Relaxed surfaces of Ni2Si (Pnma)

Miller indices refer to the conventional cell with roughly a = 5.0 Å, b = 3.7 Å, c = 7.0 Å. A slab's termination, or an adsorbate's site, needn't be the most stable one. Unless it was free, the lattice is the bulk crystal's, which may come from another functional.

A (210) slab with H2O added as an adsorbate (H2Ni40OSi20), relaxed in r2SCAN with the first 30 atoms held:
63
Lattice="7.0058 0 0 0 8.8912 0 0 0 22.8893" pbc="T T F"
Si 6.133 4.338 5.705
Si 4.375 8.784 5.705
Ni 5.638 2.068 5.888
Ni 4.871 6.514 5.888
Ni 3.917 4.072 6.005
Ni 6.592 8.518 6.005
Si 0.864 1.475 6.343
Ni 3.123 1.672 6.316
Si 2.639 5.92 6.343
Ni 0.38 6.118 6.316
Ni 1.345 3.781 6.369
Ni 2.158 8.227 6.369
Si 4.338 2.872 7.809
Si 6.171 7.318 7.809
Ni 4.966 0.639 7.869
Ni 5.542 5.085 7.869
Ni 6.613 2.734 8.016
Ni 3.895 7.179 8.016
Ni 0.444 0.302 8.337
Ni 3.059 4.747 8.337
Si 2.725 0.216 8.422
Si 0.778 4.661 8.422
Ni 2.064 2.447 8.463
Ni 1.439 6.893 8.463
Si 6.216 1.501 9.877
Ni 4.943 3.704 9.879
Si 4.292 5.946 9.877
Ni 5.566 8.15 9.879
Ni 3.935 1.378 10.036
Ni 6.573 5.824 10.036
Ni 3.073 7.844 10.348
Ni 0.435 3.401 10.356
Ni 1.441 1.077 10.51
Si 2.714 3.264 10.53
Ni 2.061 5.509 10.512
Si 0.788 7.719 10.513
Ni 5.552 2.335 11.918
Ni 4.959 6.787 11.91
Ni 6.556 0.032 12.049
Si 4.275 0.125 11.97
Ni 3.949 4.484 12.045
Si 6.237 4.56 11.961
Ni 3.093 2.047 12.442
Ni 0.397 6.482 12.404
Ni 1.484 4.119 12.536
Ni 2.027 8.58 12.491
Si 0.815 1.92 12.573
Si 2.691 6.374 12.556
Ni 4.904 1.018 14.012
Si 4.373 3.325 14.042
Ni 5.572 5.452 13.989
Ni 6.634 3.156 14.054
Ni 3.931 7.562 14.055
Si 6.186 7.755 14.063
Ni 0.443 0.724 14.376
Ni 3.052 5.18 14.368
Ni 1.434 7.244 14.503
Si 2.681 0.457 14.599
Ni 2.181 2.724 14.624
Si 0.791 5.047 14.557
O 2.054 2.882 16.723
H 1.143 2.599 16.874
H 2.075 3.824 16.94

A (210) slab with NH3 added as an adsorbate (H3NNi40Si20), relaxed in r2SCAN with the first 30 atoms held:
64
Lattice="7.0058 0 0 0 8.8912 0 0 0 22.8893" pbc="T T F"
Si 6.133 4.338 5.705
Si 4.375 8.784 5.705
Ni 5.638 2.068 5.888
Ni 4.871 6.514 5.888
Ni 3.917 4.072 6.005
Ni 6.592 8.518 6.005
Si 0.864 1.475 6.343
Ni 3.123 1.672 6.316
Si 2.639 5.92 6.343
Ni 0.38 6.118 6.316
Ni 1.345 3.781 6.369
Ni 2.158 8.227 6.369
Si 4.338 2.872 7.809
Si 6.171 7.318 7.809
Ni 4.966 0.639 7.869
Ni 5.542 5.085 7.869
Ni 6.613 2.734 8.016
Ni 3.895 7.179 8.016
Ni 0.444 0.302 8.337
Ni 3.059 4.747 8.337
Si 2.725 0.216 8.422
Si 0.778 4.661 8.422
Ni 2.064 2.447 8.463
Ni 1.439 6.893 8.463
Si 6.216 1.501 9.877
Ni 4.943 3.704 9.879
Si 4.292 5.946 9.877
Ni 5.566 8.15 9.879
Ni 3.935 1.378 10.036
Ni 6.573 5.824 10.036
Ni 0.429 3.397 10.348
Ni 3.068 7.847 10.357
Ni 1.442 1.061 10.514
Si 2.716 3.274 10.511
Ni 2.062 5.524 10.509
Si 0.789 7.706 10.534
Ni 5.545 2.342 11.912
Ni 4.957 6.782 11.916
Ni 6.558 0.039 12.043
Si 4.268 0.115 11.961
Ni 3.953 4.477 12.048
Si 6.234 4.571 11.969
Ni 3.101 2.034 12.401
Ni 1.479 4.133 12.485
Ni 0.411 6.493 12.457
Ni 2.014 8.558 12.543
Si 0.807 1.931 12.557
Si 2.69 6.365 12.572
Ni 4.929 1.006 13.99
Ni 5.59 5.465 14.008
Si 6.129 7.775 14.035
Ni 6.569 3.119 14.057
Si 4.315 3.309 14.064
Ni 3.872 7.601 14.055
Ni 0.444 0.741 14.366
Ni 3.054 5.169 14.377
Ni 2.063 2.8 14.501
Si 2.706 0.602 14.556
Si 0.812 4.914 14.569
Ni 1.302 7.194 14.674
N 1.342 7.334 16.683
H 2.261 7.033 16.988
H 1.196 8.284 17.006
H 0.651 6.736 17.123
